Relaxed point defects in SbGe3N3S3 (P63)

Each is one defect in a periodic cell, named by the atoms that it adds and removes. Nearby atoms may have rearranged, and its site needn't be the most stable one. Unless it was free, the lattice is the bulk crystal's, which may come from another functional.

One N vacancy (Ge18N17S18Sb6, charge -3), loosely relaxed in r2SCAN+rVV10:
59
Lattice="9.2946 0 -5.0089 -4.6473 8.0494 -5.0089 4.6473 8.0494 5.0089" pbc="T T T"
N 4.472 6.472 -8.121
N 3.548 9.295 -8.115
Ge 6.304 6.966 -7.476
Ge 3.082 7.587 -7.538
Ge 5.402 9.726 -7.439
S 3.627 4.322 -5.818
S 1.99 10.872 -5.794
S 6.52 2.674 -5.673
N 2.982 7.578 -5.681
S 8.305 9.039 -5.724
S 8.282 12.432 -5.685
N 5.901 6.817 -5.536
N 5.053 9.807 -5.486
Ge 4.204 6.292 -5.024
Ge 3.336 9.317 -5.015
Ge 8.101 1.309 -4.943
Ge 6.313 8.532 -4.922
Ge -2.746 8.628 -4.875
Ge 9.022 14.394 -4.945
Sb -0.049 10.523 -4.445
Sb 4.573 2.689 -4.17
Sb 9.266 10.747 -4.188
S 1.176 3.654 -3.377
S 5.746 15.043 -3.368
S 7.324 5.342 -3.26
S 0.769 7.067 -3.251
S 2.758 13.403 -3.282
N 4.119 6.343 -3.151
S 5.593 11.78 -3.214
S 10.282 3.883 -3.109
S 10.151 7.234 -3.135
N 6.225 8.519 -3.059
N 3.284 9.214 -3.147
S -1.972 4.832 -3.023
Ge 5.839 6.761 -2.496
Ge 2.789 7.516 -2.504
Ge 4.965 9.8 -2.503
Sb 0.02 5.154 -1.769
Sb 9.211 5.426 -1.655
Sb 4.669 13.551 -1.713
S 3.804 1.005 -1.212
S 3.555 4.294 -0.776
S 1.838 10.733 -0.809
N 0.45 1.756 -0.703
S 8.305 9.055 -0.75
N 4.949 9.688 -0.657
N 1.342 14.944 -0.681
N 5.803 6.809 -0.639
N 2.902 7.521 -0.643
N 12.393 7.597 -0.586
Ge 4.125 6.255 0.036
Ge 6.296 8.526 -0.037
Ge 3.252 9.263 0.013
N 6.248 8.508 1.798
N 4.19 6.371 1.881
N 3.372 9.247 1.855
Ge 5.934 6.802 2.507
Ge 5.078 9.805 2.48
Ge 2.899 7.571 2.588

One N vacancy (Ge18N17S18Sb6, charge +1), loosely relaxed in r2SCAN+rVV10:
59
Lattice="9.2946 0 -5.0089 -4.6473 8.0494 -5.0089 4.6473 8.0494 5.0089" pbc="T T T"
N 4.226 6.393 -8.172
N 3.394 9.224 -8.182
Ge 5.12 9.764 -7.631
Ge 2.875 7.563 -7.482
Ge 5.847 6.313 -7.353
S 8.309 8.946 -5.976
S 6.515 2.776 -5.776
S 3.553 4.306 -5.771
N 5.077 9.62 -5.766
S 1.927 10.784 -5.803
S 8.276 12.379 -5.809
N 5.835 6.722 -5.589
N 2.952 7.558 -5.634
S -0.966 9.025 -5.453
Ge 6.373 8.468 -5.051
Ge 7.922 1.271 -5.029
Ge 3.351 9.305 -5.028
Ge 8.855 14.356 -5.032
Ge 4.1 6.254 -4.925
Ge -3.029 8.68 -4.755
Sb 9.238 10.616 -4.345
Sb 4.599 2.659 -4.212
Sb 0.077 10.844 -4.134
S 10.333 3.747 -3.255
S 1.048 3.757 -3.253
S -1.817 5.339 -3.301
S 7.378 5.281 -3.256
S 10.219 7.061 -3.303
S 5.668 11.77 -3.342
S 5.538 15.129 -3.256
S 0.943 7.053 -3.224
N 6.326 8.507 -3.197
N 3.436 9.247 -3.172
S 2.703 13.385 -3.2
N 4.228 6.364 -3.093
Ge 5.972 6.781 -2.489
Ge 2.927 7.576 -2.457
Ge 5.121 9.805 -2.522
Sb 9.303 5.391 -1.705
Sb 4.681 13.38 -1.731
Sb 0.129 5.355 -1.635
S 8.395 9.029 -0.792
S 1.934 10.812 -0.776
S 3.651 4.352 -0.72
N 5.089 9.757 -0.661
N 0.341 1.732 -0.634
N 5.923 6.878 -0.636
N 3.019 7.599 -0.609
N 12.246 7.565 -0.649
N 1.239 15.012 -0.544
Ge 4.255 6.325 0.044
Ge 6.409 8.574 0.019
Ge 3.373 9.343 0.015
N 4.294 6.435 1.899
N 6.357 8.599 1.88
N 3.417 9.279 1.866
Ge 2.914 7.571 2.5
Ge 5.097 9.836 2.533
Ge 6.002 6.89 2.596

One N vacancy (Ge18N17S18Sb6, charge -1), loosely relaxed in r2SCAN+rVV10:
59
Lattice="9.2946 0 -5.0089 -4.6473 8.0494 -5.0089 4.6473 8.0494 5.0089" pbc="T T T"
N 3.58 9.173 -8.16
N 4.291 6.336 -8.116
Ge 2.95 7.518 -7.517
Ge 5.373 9.442 -7.537
Ge 5.942 6.929 -7.338
S -0.926 9.124 -6.001
S 3.553 4.298 -5.759
S 8.347 8.98 -5.771
S 2.031 10.798 -5.826
S 8.34 12.461 -5.803
S 6.519 2.78 -5.688
N 3.014 7.536 -5.658
N 5.142 9.662 -5.613
N 5.925 6.699 -5.461
Ge 8.016 1.324 -4.986
Ge -2.925 8.875 -4.964
Ge 3.407 9.277 -5.032
Ge 8.948 14.429 -4.965
Ge 4.188 6.233 -4.945
Ge 6.387 8.451 -4.89
Sb 0.053 10.641 -4.345
Sb 9.269 10.764 -4.269
Sb 4.563 2.676 -4.187
S 0.893 3.781 -3.421
S -1.95 5.473 -3.258
S 0.898 7.093 -3.28
S 5.633 11.765 -3.262
S 5.602 15.104 -3.309
S 7.393 5.233 -3.198
S 10.184 6.935 -3.174
N 3.402 9.206 -3.168
S 2.711 13.447 -3.234
S 10.459 3.532 -3.13
N 4.215 6.324 -3.093
N 6.315 8.481 -3.045
Ge 2.897 7.522 -2.492
Ge 5.061 9.783 -2.49
Ge 5.951 6.719 -2.441
Sb -0.013 5.358 -1.758
Sb 4.654 13.465 -1.71
Sb 9.344 5.161 -1.634
N 0.318 1.868 -0.777
S 8.352 9.03 -0.76
S 1.892 10.798 -0.822
S 3.623 4.322 -0.742
N 5.862 6.834 -0.595
N 2.937 7.531 -0.637
N 12.309 7.618 -0.602
N 4.99 9.707 -0.645
N 1.272 15.112 -0.602
Ge 6.345 8.554 -0.006
Ge 3.26 9.276 -0.018
Ge 4.184 6.287 0.064
N 6.242 8.618 1.832
N 3.278 9.244 1.825
N 4.239 6.426 1.908
Ge 4.961 9.873 2.414
Ge 5.951 6.909 2.567
Ge 2.869 7.549 2.561

One N vacancy (Ge18N17S18Sb6, charge -2, atomic moments summing to 0.7 μB), loosely relaxed in r2SCAN+rVV10:
59
Lattice="9.2946 0 -5.0089 -4.6473 8.0494 -5.0089 4.6473 8.0494 5.0089" pbc="T T T"
N 4.394 6.39 -8.111
N 3.59 9.226 -8.138
Ge 3.036 7.54 -7.527
Ge 5.376 9.642 -7.481
Ge 6.163 6.929 -7.416
S 3.588 4.305 -5.801
S 8.316 9.026 -5.758
S 2.018 10.836 -5.813
S 6.514 2.729 -5.659
N 2.995 7.549 -5.669
S 8.328 12.454 -5.748
N 5.094 9.725 -5.552
N 5.91 6.748 -5.494
Ge 8.058 1.322 -4.967
Ge 4.197 6.254 -4.989
Ge 3.364 9.287 -5.024
Ge 6.352 8.478 -4.913
Ge -2.846 8.798 -4.923
Ge 8.998 14.419 -4.947
Sb 0.009 10.583 -4.4
Sb 4.549 2.68 -4.18
Sb 9.271 10.755 -4.232
S 1.076 3.714 -3.403
S 0.812 7.077 -3.262
S 5.686 15.077 -3.335
S 7.36 5.299 -3.23
S 10.161 7.116 -3.153
N 3.336 9.2 -3.159
S 5.603 11.767 -3.25
S 2.737 13.426 -3.243
S 10.347 3.756 -3.126
S -1.996 5.01 -3.084
N 4.154 6.324 -3.124
N 6.261 8.496 -3.058
Ge 5.882 6.738 -2.471
Ge 2.83 7.509 -2.499
Ge 5.008 9.786 -2.5
Sb 0.01 5.23 -1.77
Sb 4.674 13.504 -1.709
Sb 9.27 5.332 -1.64
S 3.757 1.051 -1.113
N 0.374 1.834 -0.753
S 8.326 9.036 -0.757
S 1.86 10.754 -0.832
S 3.587 4.308 -0.747
N 4.968 9.692 -0.655
N 5.83 6.815 -0.618
N 2.919 7.521 -0.64
N 12.358 7.612 -0.59
N 1.317 15.055 -0.628
Ge 6.318 8.533 -0.025
Ge 3.253 9.267 -0.008
Ge 4.154 6.271 0.058
N 6.249 8.563 1.812
N 3.328 9.256 1.836
N 4.218 6.408 1.902
Ge 5.026 9.846 2.434
Ge 5.95 6.863 2.549
Ge 2.888 7.571 2.578

One S vacancy (Ge18N18S17Sb6, charge +2), loosely relaxed in r2SCAN+rVV10:
59
Lattice="9.2946 0 -5.0089 -4.6473 8.0494 -5.0089 4.6473 8.0494 5.0089" pbc="T T T"
N 4.202 6.408 -8.152
N 3.401 9.257 -8.167
N 6.34 8.584 -8.127
Ge 5.904 6.855 -7.545
Ge 2.859 7.576 -7.502
Ge 5.065 9.853 -7.52
S 3.613 4.284 -5.83
S -0.889 9.017 -5.771
S 1.916 10.821 -5.774
S 6.6 2.81 -5.705
N 5.89 6.802 -5.683
N 5.017 9.736 -5.653
N 2.971 7.568 -5.643
S 8.551 12.289 -5.572
Ge 7.993 1.266 -5.013
Ge 4.134 6.235 -5.005
Ge 6.118 8.463 -4.957
Ge -2.891 8.595 -5
Ge 3.258 9.308 -4.965
Ge 8.821 14.384 -5.008
Sb 4.609 2.634 -4.232
Sb -0.027 10.732 -4.219
Sb 10.07 11.375 -3.792
S -1.997 5.316 -3.386
S 1.03 3.694 -3.335
S 7.364 5.273 -3.29
S 10.167 7.098 -3.327
S 5.66 11.776 -3.282
S 5.524 15.129 -3.283
S 10.387 3.776 -3.175
N 4.202 6.336 -3.159
N 6.244 8.484 -3.172
S 2.684 13.306 -3.228
S 0.805 7.066 -3.11
N 3.379 9.209 -3.12
Ge 5.926 6.702 -2.482
Ge 2.879 7.504 -2.463
Ge 5.062 9.835 -2.476
Sb 0.043 5.184 -1.686
Sb 9.265 5.443 -1.706
Sb 4.636 13.416 -1.722
S 3.604 4.299 -0.77
S 8.396 9.006 -0.829
S 1.896 10.648 -0.819
N 0.415 1.713 -0.651
N 12.237 7.584 -0.659
N 5.903 6.801 -0.639
N 3.014 7.521 -0.623
N 5.091 9.686 -0.638
N 1.22 14.954 -0.614
Ge 4.219 6.247 0.039
Ge 6.42 8.499 0
Ge 3.378 9.254 0.004
N 4.217 6.366 1.89
N 6.316 8.497 1.853
N 3.389 9.264 1.861
Ge 5.943 6.774 2.541
Ge 2.871 7.552 2.493
Ge 5.102 9.775 2.496

One S vacancy (Ge18N18S17Sb6, charge -2), loosely relaxed in r2SCAN+rVV10:
59
Lattice="9.2946 0 -5.0089 -4.6473 8.0494 -5.0089 4.6473 8.0494 5.0089" pbc="T T T"
N 4.185 6.373 -8.16
N 6.308 8.457 -8.156
N 3.388 9.218 -8.133
Ge 5.918 6.708 -7.467
Ge 2.865 7.523 -7.469
Ge 5.096 9.744 -7.476
S -0.961 9.043 -5.786
S 1.908 10.757 -5.755
S 6.555 2.748 -5.705
S 3.583 4.306 -5.723
S 8.228 12.3 -5.711
N 5.896 6.847 -5.632
N 3 7.567 -5.622
N 5.112 9.736 -5.647
Ge 6.748 8.601 -5.082
Ge 7.959 1.229 -4.971
Ge 4.251 6.303 -4.99
Ge -2.946 8.504 -4.996
Ge 3.428 9.305 -5.009
Ge 8.804 14.289 -5.007
Sb 4.604 2.669 -4.182
Sb -0.007 10.71 -4.212
Sb 9.71 11.217 -4.006
S 10.291 3.664 -3.327
S 10.14 7.084 -3.257
S 2.675 13.394 -3.329
S 0.983 3.759 -3.239
S 7.347 5.258 -3.244
S 0.877 7.173 -3.249
N 6.354 8.502 -3.151
N 3.457 9.257 -3.158
S 5.654 11.799 -3.222
S 5.49 15.105 -3.166
S -2.046 5.101 -3.148
N 4.23 6.36 -3.13
Ge 5.958 6.811 -2.506
Ge 2.917 7.577 -2.524
Ge 5.161 9.768 -2.517
Sb 9.32 5.297 -1.748
Sb 4.512 13.308 -1.656
Sb 0.082 5.495 -1.64
S 2.063 10.879 -0.867
S 3.598 4.309 -0.745
N 2.982 7.594 -0.666
N 12.246 7.558 -0.654
S 8.399 8.998 -0.731
N 1.203 14.865 -0.656
N 0.374 1.64 -0.641
N 5.88 6.832 -0.636
N 5.099 9.716 -0.648
Ge 4.182 6.301 -0.009
Ge 6.39 8.529 0.016
Ge 3.361 9.337 -0.03
N 4.18 6.396 1.844
N 3.364 9.272 1.837
N 6.265 8.54 1.871
Ge 5.894 6.797 2.504
Ge 2.855 7.575 2.5
Ge 5.048 9.833 2.517

One S vacancy (Ge18N18S17Sb6, charge +1, atomic moments summing to 0.7 μB), loosely relaxed in r2SCAN+rVV10:
59
Lattice="9.2946 0 -5.0089 -4.6473 8.0494 -5.0089 4.6473 8.0494 5.0089" pbc="T T T"
N 3.401 9.251 -8.16
N 4.203 6.408 -8.15
N 6.328 8.581 -8.137
Ge 5.898 6.864 -7.505
Ge 2.859 7.572 -7.488
Ge 5.065 9.842 -7.477
S 3.61 4.307 -5.808
S -0.9 9.015 -5.783
S 1.923 10.795 -5.765
S 6.597 2.806 -5.705
N 5.889 6.836 -5.665
N 2.953 7.557 -5.635
N 5.033 9.699 -5.636
S 8.537 12.296 -5.572
Ge 7.992 1.266 -5.001
Ge 4.191 6.282 -5.012
Ge -2.901 8.595 -4.996
Ge 6.435 8.558 -5.016
Ge 3.319 9.291 -4.972
Ge 8.824 14.389 -5.001
Sb 4.598 2.667 -4.225
Sb -0.005 10.712 -4.217
Sb 10.043 11.376 -3.784
S -2.015 5.318 -3.396
S 1.018 3.697 -3.322
S 7.344 5.275 -3.291
S 10.157 7.099 -3.314
S 5.637 11.757 -3.295
S 5.527 15.112 -3.277
S 10.365 3.767 -3.181
N 4.193 6.324 -3.158
N 6.24 8.48 -3.163
S 2.677 13.306 -3.227
S 0.787 7.065 -3.108
N 3.359 9.206 -3.118
Ge 5.917 6.746 -2.504
Ge 2.875 7.496 -2.48
Ge 5.067 9.789 -2.501
Sb 0.007 5.195 -1.691
Sb 9.237 5.422 -1.715
Sb 4.645 13.387 -1.729
S 3.601 4.289 -0.758
S 8.394 9.016 -0.807
S 1.875 10.643 -0.812
N 0.406 1.71 -0.657
N 12.238 7.586 -0.658
N 5.898 6.802 -0.645
N 3.006 7.515 -0.633
N 5.078 9.693 -0.646
N 1.216 14.955 -0.622
Ge 4.219 6.246 0.029
Ge 6.405 8.503 -0.01
Ge 3.371 9.248 -0.007
N 6.304 8.501 1.847
N 4.212 6.367 1.883
N 3.378 9.259 1.853
Ge 5.937 6.778 2.535
Ge 2.866 7.549 2.493
Ge 5.088 9.773 2.493

One Sb vacancy (Ge18N18S18Sb5, charge -3), loosely relaxed in r2SCAN+rVV10:
59
Lattice="9.2946 0 -5.0089 -4.6473 8.0494 -5.0089 4.6473 8.0494 5.0089" pbc="T T T"
N 4.16 6.398 -8.158
N 6.276 8.462 -8.164
Ge 5.144 9.858 -7.557
Ge 5.884 6.756 -7.519
Ge 2.886 7.62 -7.5
S 6.649 2.716 -5.868
S 8.321 8.977 -5.877
N 5.829 6.88 -5.684
S -0.958 9.113 -5.653
N 5.024 9.756 -5.696
S 3.723 4.313 -5.649
N 2.949 7.639 -5.648
S 1.779 10.823 -5.597
S 8.317 12.22 -5.593
Ge 8.002 1.196 -5.052
Ge 6.331 8.562 -5.054
Ge 4.16 6.352 -5.009
Ge -2.941 8.473 -5.009
Ge 3.28 9.425 -5.01
Ge 8.781 14.222 -5.01
Sb 5.125 3.139 -3.94
Sb 9.458 10.08 -3.946
Sb -0.638 10.914 -3.942
S 10.713 3.601 -3.368
S 7.06 5.021 -3.37
S 10.111 7.468 -3.373
N 8.062 1.256 -3.194
S 1.04 3.735 -3.236
S -1.944 5.274 -3.24
N 4.192 6.428 -3.154
S 0.89 7.087 -3.24
N 6.352 8.484 -3.195
N 3.461 9.291 -3.15
S 5.726 11.79 -3.238
S 2.684 13.295 -3.249
S 5.515 15.166 -3.246
Ge 5.966 6.713 -2.548
Ge 2.908 7.618 -2.51
Ge 5.157 9.785 -2.493
Sb -0.011 5.37 -1.68
Sb 4.632 13.42 -1.73
S 3.609 4.4 -0.858
N 0.413 1.604 -0.676
N 5.937 6.869 -0.685
N 12.269 7.517 -0.688
N 3.043 7.606 -0.677
S 1.878 10.711 -0.653
S 8.482 9.148 -0.59
N 5.142 9.722 -0.64
N 1.196 14.83 -0.64
Ge 4.249 6.332 -0.044
Ge 6.522 8.545 0
Ge 3.422 9.315 -0.003
N 4.169 6.355 1.815
N 6.312 8.458 1.861
N 3.465 9.254 1.851
Ge 5.89 6.742 2.516
Ge 2.827 7.572 2.46
Ge 5.138 9.77 2.499

One Sb vacancy (Ge18N18S18Sb5, charge -2, atomic moments summing to 0.7 μB), loosely relaxed in r2SCAN+rVV10:
59
Lattice="9.2946 0 -5.0089 -4.6473 8.0494 -5.0089 4.6473 8.0494 5.0089" pbc="T T T"
N 4.203 6.388 -8.151
N 6.322 8.435 -8.153
N 3.463 9.287 -8.19
Ge 5.927 6.722 -7.495
Ge 2.918 7.603 -7.501
Ge 5.183 9.804 -7.543
S 8.355 8.968 -5.876
S 6.595 2.707 -5.818
S 3.652 4.332 -5.742
N 2.998 7.645 -5.653
N 5.101 9.718 -5.691
S 1.904 10.898 -5.745
N 5.885 6.808 -5.634
S -0.954 9.204 -5.608
S 8.312 12.236 -5.594
Ge 3.345 9.437 -5.054
Ge 8.011 1.21 -5.032
Ge 4.172 6.333 -4.993
Ge -2.921 8.474 -5.006
Ge 6.384 8.516 -5.029
Ge 8.81 14.235 -5.007
Sb 4.765 2.801 -4.13
Sb 9.476 10.141 -3.982
Sb -0.85 11.034 -3.851
S 10.122 7.504 -3.365
S 10.664 3.625 -3.336
S 1.076 3.736 -3.25
S 0.894 7.102 -3.277
S 5.715 11.784 -3.286
S 2.688 13.313 -3.279
S -1.915 5.24 -3.225
N 6.356 8.461 -3.171
N 3.458 9.312 -3.188
S 5.539 15.171 -3.235
S 7.039 4.891 -3.101
N 4.182 6.429 -3.147
Ge 5.946 6.701 -2.509
Ge 2.901 7.646 -2.532
Ge 5.153 9.793 -2.513
Sb 0.046 5.389 -1.703
Sb 4.628 13.399 -1.75
S 3.571 4.431 -0.843
N 0.423 1.622 -0.66
N 5.901 6.872 -0.656
N 12.288 7.532 -0.668
N 3.028 7.651 -0.695
S 8.452 9.066 -0.685
N 5.135 9.745 -0.655
S 1.895 10.761 -0.668
N 1.223 14.841 -0.65
Ge 4.198 6.36 -0.032
Ge 6.456 8.545 0.005
Ge 3.411 9.349 0.001
N 4.161 6.38 1.826
N 6.328 8.482 1.862
N 3.477 9.278 1.857
Ge 5.898 6.753 2.506
Ge 2.828 7.603 2.482
Ge 5.146 9.792 2.512

One Sb vacancy (Ge18N18S18Sb5, charge -4, atomic moments summing to 0.5 μB), loosely relaxed in r2SCAN+rVV10:
59
Lattice="9.2946 0 -5.0089 -4.6473 8.0494 -5.0089 4.6473 8.0494 5.0089" pbc="T T T"
N 4.175 6.405 -8.155
N 6.289 8.465 -8.173
Ge 5.155 9.861 -7.57
Ge 5.894 6.767 -7.512
Ge 2.891 7.634 -7.516
S 6.669 2.702 -5.882
S 8.306 8.981 -5.878
N 5.82 6.891 -5.681
N 2.931 7.639 -5.658
N 5.011 9.743 -5.718
S 3.735 4.297 -5.646
S -0.898 8.975 -5.624
S 1.777 10.828 -5.595
S 8.312 12.212 -5.593
Ge 8.033 1.187 -5.068
Ge 4.148 6.347 -5.021
Ge -2.913 8.431 -5.022
Ge 6.315 8.576 -5.037
Ge 3.281 9.431 -5.006
Ge 8.774 14.214 -5.004
Sb 9.417 10.121 -3.964
Sb -0.657 10.935 -3.954
Sb 5.154 3.131 -3.948
S 10.697 3.628 -3.352
S 7.063 5.011 -3.382
S 10.096 7.462 -3.364
S 1.023 3.707 -3.267
S 5.571 15.225 -3.343
N 8.087 1.266 -3.213
S -1.937 5.271 -3.221
N 4.186 6.415 -3.166
S 0.897 7.081 -3.208
N 6.346 8.475 -3.186
N 3.48 9.287 -3.154
S 5.763 11.792 -3.157
S 2.724 13.274 -3.165
Ge 5.96 6.711 -2.562
Ge 2.927 7.627 -2.514
Ge 5.185 9.857 -2.492
Sb 0.021 5.331 -1.681
Sb 4.469 13.932 -1.524
S 3.581 4.38 -0.886
N 0.453 1.587 -0.689
N 5.932 6.828 -0.697
N 12.278 7.514 -0.698
N 3.029 7.588 -0.679
S 8.458 9.144 -0.609
N 5.13 9.673 -0.633
S 1.875 10.705 -0.644
N 1.174 14.805 -0.644
Ge 4.239 6.31 -0.06
Ge 6.508 8.514 -0.014
Ge 3.417 9.299 -0.002
N 4.151 6.332 1.8
N 6.303 8.417 1.846
N 3.463 9.236 1.854
Ge 2.817 7.555 2.45
Ge 5.883 6.696 2.503
Ge 5.149 9.737 2.482

One interstitial N atom (Ge18N19S18Sb6, charge +1), loosely relaxed in r2SCAN+rVV10:
61
Lattice="9.2946 0 -5.0089 -4.6473 8.0494 -5.0089 4.6473 8.0494 5.0089" pbc="T T T"
N 4.227 6.369 -8.186
N 6.312 8.535 -8.171
N 3.413 9.25 -8.186
Ge 5.931 6.801 -7.545
Ge 2.905 7.557 -7.521
Ge 5.093 9.819 -7.528
S 6.593 2.713 -5.83
S 3.633 4.3 -5.758
S 8.388 9.151 -5.822
S 1.972 10.799 -5.805
S 8.345 12.372 -5.809
N 5.946 6.825 -5.685
N 3.023 7.561 -5.668
S -0.842 9.01 -5.747
N 5.086 9.712 -5.681
Ge 8.028 1.237 -5.029
Ge 4.24 6.281 -5.03
Ge 6.408 8.539 -5.036
Ge -2.861 8.57 -5.015
Ge 3.371 9.313 -5.013
Ge 8.885 14.35 -5.036
Sb 4.677 2.664 -4.218
Sb 0.073 10.756 -4.234
Sb 9.393 10.802 -4.221
S 10.362 3.743 -3.268
S -1.912 5.291 -3.305
S 10.234 7.08 -3.336
S 5.759 11.82 -3.309
S 2.749 13.357 -3.31
S 5.555 15.156 -3.296
S 7.376 5.269 -3.245
N 4.261 6.383 -3.177
N 1.272 7.627 -3.228
N 6.374 8.529 -3.184
N 3.509 9.293 -3.165
S 0.984 3.839 -3.129
S -0.036 7.212 -2.58
Ge 5.987 6.803 -2.514
Ge 3.015 7.615 -2.52
Ge 5.19 9.852 -2.525
Sb 4.685 13.425 -1.759
Sb 9.343 5.403 -1.728
Sb -0.397 4.862 -1.33
S 3.665 4.324 -0.778
S 8.442 9.037 -0.804
S 1.986 10.815 -0.816
N 0.444 1.687 -0.664
N 5.931 6.877 -0.666
N 3.037 7.591 -0.677
N 12.307 7.567 -0.688
N 5.134 9.764 -0.666
N 1.288 14.918 -0.654
Ge 4.25 6.297 -0.015
Ge 6.447 8.567 -0.014
Ge 3.41 9.337 -0.028
N 4.281 6.399 1.837
N 6.369 8.554 1.842
N 3.452 9.271 1.826
Ge 5.999 6.808 2.495
Ge 2.94 7.567 2.466
Ge 5.141 9.819 2.485

One interstitial N atom (Ge18N19S18Sb6, charge +3), loosely relaxed in r2SCAN+rVV10:
61
Lattice="9.2946 0 -5.0089 -4.6473 8.0494 -5.0089 4.6473 8.0494 5.0089" pbc="T T T"
N 4.269 6.315 -8.174
N 6.316 8.486 -8.193
N 3.382 9.18 -8.191
Ge 5.083 9.8 -7.561
Ge 5.951 6.79 -7.476
Ge 2.959 7.499 -7.514
S 1.921 10.837 -5.881
S 6.609 2.657 -5.812
S -0.851 8.945 -5.846
S 8.409 9.009 -5.846
S 3.694 4.309 -5.731
N 2.991 7.603 -5.679
N 5.071 9.801 -5.693
N 5.867 6.912 -5.646
S 8.117 12.265 -5.638
Ge 3.335 9.365 -5.068
Ge 8.008 1.173 -5.033
Ge 4.195 6.327 -4.994
Ge -2.828 8.493 -5.032
Ge 6.388 8.606 -5.039
Ge 8.873 14.24 -5.013
Sb -0.012 10.772 -4.33
Sb 4.736 2.665 -4.178
Sb 9.257 10.574 -4.161
S 10.271 3.701 -3.394
S 7.325 5.351 -3.39
S 1.001 3.689 -3.331
S 0.886 7.038 -3.324
S 10.139 7.082 -3.286
N 4.229 6.463 -3.16
N 6.336 8.628 -3.179
N 3.365 9.323 -3.203
S 2.588 13.209 -3.214
S 5.65 14.541 -3.097
S -2.013 5.127 -3.02
S 6.379 12.581 -3.014
N 5.2 11.652 -2.923
Ge 2.87 7.613 -2.556
Ge 5.962 6.845 -2.537
Ge 5.044 9.804 -2.528
Sb 9.223 5.303 -1.813
Sb 0.161 5.334 -1.684
S 3.599 4.336 -0.911
S 1.911 10.854 -0.785
Sb 3.149 13.252 -0.75
N 0.448 1.518 -0.681
N 5.879 6.876 -0.683
N 12.369 7.474 -0.693
N 2.951 7.624 -0.7
S 8.468 8.973 -0.695
N 5.082 9.757 -0.683
N 1.382 14.69 -0.71
Ge 4.167 6.297 -0.088
Ge 6.423 8.557 -0.031
Ge 3.396 9.301 0.003
N 4.148 6.319 1.781
N 6.285 8.49 1.819
N 3.394 9.217 1.842
Ge 5.87 6.747 2.345
Ge 2.857 7.503 2.465
Ge 5.089 9.77 2.491

One interstitial N atom (Ge18N19S18Sb6, charge -1), loosely relaxed in r2SCAN+rVV10:
61
Lattice="9.2946 0 -5.0089 -4.6473 8.0494 -5.0089 4.6473 8.0494 5.0089" pbc="T T T"
N 4.307 6.396 -8.127
N 6.3 8.593 -8.097
N 3.387 9.263 -8.113
Ge 2.931 7.536 -7.507
Ge 5.99 6.843 -7.443
Ge 5.051 9.834 -7.437
S -0.342 8.408 -6.632
S 8.333 12.44 -5.774
S 6.536 2.752 -5.712
S 3.609 4.309 -5.732
S 8.313 9.095 -5.699
S 1.792 10.772 -5.656
N 5.881 6.879 -5.591
N 2.951 7.535 -5.648
N 4.968 9.715 -5.6
N -1.143 9.129 -5.307
Ge 7.994 1.299 -4.956
Ge 4.191 6.276 -4.972
Ge 3.257 9.283 -4.954
Ge 8.939 14.389 -4.969
Ge -2.887 8.64 -4.945
Ge 6.324 8.585 -4.917
Sb -0.178 10.589 -4.164
Sb 4.605 2.665 -4.137
Sb 9.205 10.793 -4.144
S 5.771 14.889 -3.519
S 0.978 3.761 -3.271
S 10.309 3.758 -3.172
S -1.911 5.331 -3.205
S 7.345 5.289 -3.187
S 0.877 7.118 -3.202
S 10.188 7.074 -3.175
S 5.712 11.763 -3.199
N 4.202 6.362 -3.112
N 6.257 8.528 -3.073
N 3.369 9.234 -3.106
S 2.769 13.389 -3.149
Ge 5.052 9.876 -2.465
Ge 5.914 6.79 -2.448
Ge 2.897 7.551 -2.438
Sb 0.025 5.375 -1.666
Sb 9.26 5.368 -1.622
Sb 4.638 13.863 -1.551
S 3.561 4.308 -0.703
S 8.339 9.044 -0.723
S 1.862 10.797 -0.697
N 0.412 1.753 -0.607
N 5.861 6.85 -0.593
N 2.955 7.547 -0.582
N 12.351 7.606 -0.602
N 4.989 9.725 -0.606
N 1.316 14.994 -0.609
Ge 6.325 8.574 0.029
Ge 4.19 6.271 0.071
Ge 3.285 9.308 0.054
N 4.253 6.4 1.92
N 6.242 8.594 1.875
N 3.347 9.27 1.913
Ge 5.995 6.848 2.54
Ge 5.034 9.851 2.541
Ge 2.913 7.561 2.566

One interstitial N atom (Ge18N19S18Sb6, charge -3), loosely relaxed in r2SCAN+rVV10:
61
Lattice="9.2946 0 -5.0089 -4.6473 8.0494 -5.0089 4.6473 8.0494 5.0089" pbc="T T T"
N 6.323 8.507 -8.167
N 4.178 6.398 -8.095
N 3.418 9.249 -8.14
Ge 5.918 6.78 -7.504
Ge 5.137 9.802 -7.541
Ge 2.884 7.595 -7.374
S 1.558 10.219 -6.106
S 8.402 8.994 -5.882
S -1.068 9.016 -5.811
S 6.55 2.774 -5.719
S 3.637 4.372 -5.682
N 5.205 9.67 -5.718
N 5.974 6.784 -5.638
N 3.108 7.714 -5.556
S 8.261 12.277 -5.633
Ge 7.938 1.229 -4.978
Ge 4.244 6.37 -4.977
Ge -3.018 8.487 -5.013
Ge 6.444 8.495 -5.016
Ge 3.47 9.739 -4.996
N 3.761 11.73 -4.989
Ge 8.75 14.295 -4.96
Sb -0.031 10.684 -4.321
Sb 4.63 2.73 -4.155
Sb 9.399 10.374 -4.086
S 2.937 12.767 -3.958
S 0.986 7.153 -3.354
S -1.884 5.348 -3.265
S 10.129 7.514 -3.338
S 1.049 3.807 -3.184
S 10.279 3.789 -3.159
S 5.537 15.136 -3.232
S 7.316 5.196 -3.079
N 4.276 6.467 -3.129
N 6.394 8.527 -3.149
N 3.508 9.418 -3.148
S 6.022 11.801 -3.02
Ge 2.98 7.701 -2.56
Ge 5.219 9.857 -2.463
Ge 5.993 6.803 -2.442
Sb 4.392 13.346 -1.934
Sb 0.039 5.531 -1.712
Sb 9.162 5.082 -1.305
S 3.592 4.38 -0.772
N 3.023 7.646 -0.708
S 8.384 9.059 -0.684
S 1.91 10.804 -0.715
N 0.348 1.695 -0.599
N 5.882 6.905 -0.596
N 12.212 7.566 -0.639
N 5.104 9.76 -0.608
N 1.114 14.865 -0.584
Ge 4.181 6.351 0.036
Ge 3.38 9.348 0.022
Ge 6.39 8.573 0.109
N 4.155 6.445 1.871
N 6.276 8.549 1.939
N 3.417 9.341 1.878
Ge 6.023 6.636 2.525
Ge 2.83 7.628 2.496
Ge 5.089 9.845 2.556
